Relaxed surfaces of Pt20Co4SiP3 (P4/mmm)

Miller indices refer to the conventional cell with roughly a = 7.8 Å, c = 6.9 Å. A slab's termination, or an adsorbate's site, needn't be the most stable one. Unless it was free, the lattice is the bulk crystal's, which may come from another functional.

A (001) slab (8 Co, 6 P, 40 Pt and 2 Si atoms), relaxed in r2SCAN with the first 28 atoms held:
56
Lattice="7.751 0 0 0 7.7628 0 0 0 26.6311" pbc="T T F"
Si 0 0 5.992
P 3.875 0 6.005
P 0 3.881 6.007
P 3.875 3.881 6.009
Pt 1.947 0 7.318
Pt 5.804 0 7.318
Pt 0 1.95 7.318
Pt 3.875 1.942 7.317
Pt 1.94 3.881 7.316
Pt 5.811 3.881 7.316
Pt 0 5.813 7.318
Pt 3.875 5.82 7.317
Pt 0 0 9.33
Pt 3.875 0 9.33
Co 1.932 1.937 9.33
Co 5.819 1.937 9.33
Pt 0 3.881 9.33
Pt 3.875 3.881 9.33
Co 1.932 5.826 9.33
Co 5.819 5.826 9.33
Pt 1.946 0 11.328
Pt 5.805 0 11.328
Pt 0 1.948 11.33
Pt 3.875 1.943 11.331
Pt 1.94 3.881 11.33
Pt 5.811 3.881 11.33
Pt 0 5.815 11.33
Pt 3.875 5.82 11.331
Si 0 0 12.787
P 3.875 0 12.785
P 0 3.881 12.785
P 3.875 3.881 12.786
Pt 1.947 0 14.262
Pt 5.804 0 14.262
Pt 0 1.949 14.264
Pt 3.875 1.942 14.263
Pt 1.939 3.881 14.26
Pt 5.812 3.881 14.26
Pt 0 5.814 14.264
Pt 3.875 5.821 14.263
Pt 0 0 16.219
Pt 3.875 0 16.245
Pt 0 3.881 16.245
Pt 3.875 3.881 16.231
Co 1.936 1.939 16.338
Co 5.815 1.939 16.338
Co 1.936 5.823 16.338
Co 5.815 5.823 16.338
Pt 1.932 0 18.126
Pt 5.819 0 18.126
Pt 0 1.935 18.118
Pt 3.875 1.942 18.12
Pt 1.939 3.881 18.126
Pt 5.812 3.881 18.126
Pt 0 5.827 18.118
Pt 3.875 5.821 18.12

A (001) slab with H2O added as an adsorbate (8 Co, 2 H, 1 O, 6 P, 40 Pt and 2 Si atoms), relaxed in r2SCAN with the first 28 atoms held:
59
Lattice="7.751 0 0 0 7.7628 0 0 0 26.6311" pbc="T T F"
Pt 1.932 0 5.998
Pt 5.819 0 5.998
Pt 0 1.935 6.006
Pt 3.875 1.941 6.004
Pt 1.94 3.881 5.997
Pt 5.811 3.881 5.997
Pt 0 5.827 6.005
Pt 3.875 5.821 6.004
Co 1.936 1.939 7.787
Co 5.815 1.939 7.787
Co 1.936 5.823 7.787
Co 5.815 5.823 7.787
Pt 0 0 7.903
Pt 3.875 0 7.878
Pt 0 3.881 7.878
Pt 3.875 3.881 7.892
Pt 1.946 0 9.859
Pt 5.805 0 9.859
Pt 0 1.948 9.861
Pt 3.875 1.943 9.863
Pt 1.94 3.881 9.861
Pt 5.811 3.881 9.861
Pt 0 5.815 9.861
Pt 3.875 5.82 9.863
Si 0 0 11.331
P 3.875 0 11.331
P 0 3.881 11.331
P 3.875 3.881 11.331
Pt 1.945 0.001 12.786
Pt 5.807 0.001 12.807
Pt 0.001 1.949 12.783
Pt 3.877 1.944 12.788
Pt 1.94 3.883 12.791
Pt 5.813 3.884 12.79
Pt 0.001 5.816 12.808
Pt 3.877 5.822 12.788
Pt 0.024 0.03 14.793
Pt 3.848 0.004 14.793
Co 1.947 1.95 14.804
Co 5.808 1.947 14.796
Pt 0.002 3.847 14.794
Pt 3.879 3.886 14.793
Co 1.943 5.819 14.795
Co 5.815 5.824 14.791
Pt 0.007 5.793 16.746
Pt 1.982 0.004 16.838
Pt 5.782 0.008 16.757
Pt 0.002 1.985 16.846
Pt 3.881 1.952 16.82
Pt 1.948 3.888 16.82
Pt 5.812 3.89 16.817
Pt 3.883 5.822 16.817
Si 7.737 7.745 17.971
P 3.881 3.889 18.146
P 3.908 0.001 18.177
P 0.001 3.922 18.174
H 7.46 6.299 19.839
O 7.33 7.268 19.814
H 6.368 7.412 19.904

A (001) slab with H2O added as an adsorbate (8 Co, 2 H, 1 O, 6 P, 40 Pt and 2 Si atoms), relaxed in r2SCAN with the first 28 atoms held:
59
Lattice="7.751 0 0 0 7.7628 0 0 0 26.6311" pbc="T T F"
Si 0 0 5.992
P 3.875 0 6.005
P 0 3.881 6.007
P 3.875 3.881 6.009
Pt 1.947 0 7.318
Pt 5.804 0 7.318
Pt 0 1.95 7.318
Pt 3.875 1.942 7.317
Pt 1.94 3.881 7.316
Pt 5.811 3.881 7.316
Pt 0 5.813 7.318
Pt 3.875 5.82 7.317
Pt 0 0 9.33
Pt 3.875 0 9.33
Co 1.932 1.937 9.33
Co 5.819 1.937 9.33
Pt 0 3.881 9.33
Pt 3.875 3.881 9.33
Co 1.932 5.826 9.33
Co 5.819 5.826 9.33
Pt 1.946 0 11.328
Pt 5.805 0 11.328
Pt 0 1.948 11.33
Pt 3.875 1.943 11.331
Pt 1.94 3.881 11.33
Pt 5.811 3.881 11.33
Pt 0 5.815 11.33
Pt 3.875 5.82 11.331
Si 0.007 -0.001 12.788
P 3.867 0 12.786
P 3.874 3.882 12.786
P 7.749 3.882 12.784
Pt 5.804 0.001 14.245
Pt 1.949 0.001 14.289
Pt 3.875 1.942 14.263
Pt 7.748 1.946 14.263
Pt 1.936 3.881 14.262
Pt 5.81 3.882 14.256
Pt 3.874 5.822 14.267
Pt 7.749 5.817 14.269
Pt 7.713 0.004 16.228
Pt 3.88 3.879 16.229
Pt 7.735 3.876 16.238
Pt 3.918 0.004 16.257
Co 1.934 1.93 16.318
Co 1.936 5.833 16.311
Co 5.806 1.927 16.36
Co 5.808 5.834 16.353
Pt 0.011 1.94 18.11
Pt 3.848 1.957 18.12
Pt 1.932 3.884 18.104
Pt 5.812 3.886 18.129
Pt 0.015 5.82 18.098
Pt 3.854 5.811 18.115
Pt 1.926 7.761 18.113
Pt 5.784 0.006 18.206
O 6.238 7.565 20.627
H 7.202 7.596 20.558
H 6.033 6.63 20.758

A (001) slab with H2O added as an adsorbate (8 Co, 2 H, 1 O, 6 P, 40 Pt and 2 Si atoms), relaxed in r2SCAN with the first 28 atoms held:
59
Lattice="7.751 0 0 0 7.7628 0 0 0 26.6311" pbc="T T F"
Si 0 0 5.992
P 3.875 0 6.005
P 0 3.881 6.007
P 3.875 3.881 6.009
Pt 1.947 0 7.318
Pt 5.804 0 7.318
Pt 0 1.95 7.318
Pt 3.875 1.942 7.317
Pt 1.94 3.881 7.316
Pt 5.811 3.881 7.316
Pt 0 5.813 7.318
Pt 3.875 5.82 7.317
Pt 0 0 9.33
Pt 3.875 0 9.33
Co 1.932 1.937 9.33
Co 5.819 1.937 9.33
Pt 0 3.881 9.33
Pt 3.875 3.881 9.33
Co 1.932 5.826 9.33
Co 5.819 5.826 9.33
Pt 1.946 0 11.328
Pt 5.805 0 11.328
Pt 0 1.948 11.33
Pt 3.875 1.943 11.331
Pt 1.94 3.881 11.33
Pt 5.811 3.881 11.33
Pt 0 5.815 11.33
Pt 3.875 5.82 11.331
Si 0 0.001 12.788
P 3.875 0 12.784
P 3.885 3.881 12.789
P 7.745 3.88 12.784
Pt 1.936 3.881 14.242
Pt 3.874 1.942 14.267
Pt 7.75 1.953 14.266
Pt 5.804 3.881 14.292
Pt 3.874 5.82 14.264
Pt 7.75 5.81 14.262
Pt 1.948 7.762 14.257
Pt 5.804 7.762 14.262
Pt 3.821 3.885 16.245
Pt 0.012 7.758 16.21
Pt 3.869 7.76 16.244
Co 5.812 1.949 16.309
Pt 0.04 3.884 16.254
Co 5.816 5.813 16.316
Co 1.944 1.946 16.353
Co 1.945 5.814 16.36
Pt 1.929 0.003 18.126
Pt 5.825 0.001 18.103
Pt 3.901 1.929 18.118
Pt 7.735 1.927 18.095
Pt 5.821 3.878 18.113
Pt 3.908 5.837 18.122
Pt 7.739 5.831 18.106
Pt 1.987 3.886 18.214
H 0.478 3.825 20.501
O 1.435 3.708 20.588
H 1.552 2.76 20.732

A (001) slab with NH3 added as an adsorbate (8 Co, 3 H, 1 N, 6 P, 40 Pt and 2 Si atoms), relaxed in r2SCAN with the first 28 atoms held:
60
Lattice="7.751 0 0 0 7.7628 0 0 0 26.6311" pbc="T T F"
Pt 1.932 0 5.998
Pt 5.819 0 5.998
Pt 0 1.935 6.006
Pt 3.875 1.941 6.004
Pt 1.94 3.881 5.997
Pt 5.811 3.881 5.997
Pt 0 5.827 6.005
Pt 3.875 5.821 6.004
Co 1.936 1.939 7.787
Co 5.815 1.939 7.787
Co 1.936 5.823 7.787
Co 5.815 5.823 7.787
Pt 0 0 7.903
Pt 3.875 0 7.878
Pt 0 3.881 7.878
Pt 3.875 3.881 7.892
Pt 1.946 0 9.859
Pt 5.805 0 9.859
Pt 0 1.948 9.861
Pt 3.875 1.943 9.863
Pt 1.94 3.881 9.861
Pt 5.811 3.881 9.861
Pt 0 5.815 9.861
Pt 3.875 5.82 9.863
Si 0 0 11.331
P 3.875 0 11.331
P 0 3.881 11.331
P 3.875 3.881 11.331
Pt 1.945 0 12.793
Pt 5.807 0 12.8
Pt 0.001 1.948 12.794
Pt 3.876 1.942 12.789
Pt 1.939 3.882 12.792
Pt 5.813 3.882 12.791
Pt 0.001 5.816 12.796
Pt 3.876 5.821 12.789
Pt 0.009 0.002 14.794
Pt 3.865 0.001 14.792
Co 1.943 1.946 14.799
Co 5.81 1.945 14.796
Pt 0.001 3.88 14.794
Pt 3.878 3.883 14.795
Co 1.942 5.818 14.799
Co 5.811 5.819 14.796
Pt 1.98 0.001 16.812
Pt 5.775 0.001 16.781
Pt 3.878 1.948 16.821
Pt 0.002 1.981 16.8
Pt 1.946 3.882 16.821
Pt 5.808 3.882 16.821
Pt 0.001 5.784 16.795
Pt 3.878 5.817 16.821
Si 7.746 0 17.961
P 3.889 0.001 18.183
P 0.001 3.884 18.18
P 3.878 3.883 18.153
N 7.632 7.749 19.891
H 6.65 0.069 20.152
H 0.4 0.768 20.286
H 0.251 6.874 20.258

A (001) slab with NH3 added as an adsorbate (8 Co, 3 H, 1 N, 6 P, 40 Pt and 2 Si atoms, net moment 0.4 μB), relaxed in r2SCAN with the first 28 atoms held:
60
Lattice="7.751 0 0 0 7.7628 0 0 0 26.6311" pbc="T T F"
Si 0 0 5.992
P 3.875 0 6.005
P 0 3.881 6.007
P 3.875 3.881 6.009
Pt 1.947 0 7.318
Pt 5.804 0 7.318
Pt 0 1.95 7.318
Pt 3.875 1.942 7.317
Pt 1.94 3.881 7.316
Pt 5.811 3.881 7.316
Pt 0 5.813 7.318
Pt 3.875 5.82 7.317
Pt 0 0 9.33
Pt 3.875 0 9.33
Co 1.932 1.937 9.33
Co 5.819 1.937 9.33
Pt 0 3.881 9.33
Pt 3.875 3.881 9.33
Co 1.932 5.826 9.33
Co 5.819 5.826 9.33
Pt 1.946 0 11.328
Pt 5.805 0 11.328
Pt 0 1.948 11.33
Pt 3.875 1.943 11.331
Pt 1.94 3.881 11.33
Pt 5.811 3.881 11.33
Pt 0 5.815 11.33
Pt 3.875 5.82 11.331
P 3.875 0.013 12.79
P 0 3.88 12.785
P 3.876 3.873 12.783
Si 0 7.761 12.79
Pt 3.876 5.812 14.234
Pt 0 1.945 14.264
Pt 3.876 1.923 14.306
Pt 1.947 3.872 14.261
Pt 5.804 3.872 14.261
Pt 0 5.809 14.254
Pt 1.949 7.756 14.269
Pt 5.802 7.756 14.269
Pt 0 3.893 16.229
Pt 3.875 3.938 16.247
Pt 0 7.749 16.217
Co 1.955 1.933 16.295
Co 5.796 1.933 16.295
Pt 3.876 7.643 16.279
Co 1.937 5.825 16.357
Co 5.815 5.825 16.356
Pt 1.909 0.04 18.125
Pt 5.842 0.04 18.126
Pt 0 1.941 18.085
Pt 3.876 1.946 18.097
Pt 1.931 3.854 18.102
Pt 5.82 3.855 18.102
Pt 0 5.817 18.123
Pt 3.876 5.904 18.297
N 3.875 5.396 20.395
H 3.875 4.387 20.499
H 3.047 5.78 20.834
H 4.704 5.78 20.834
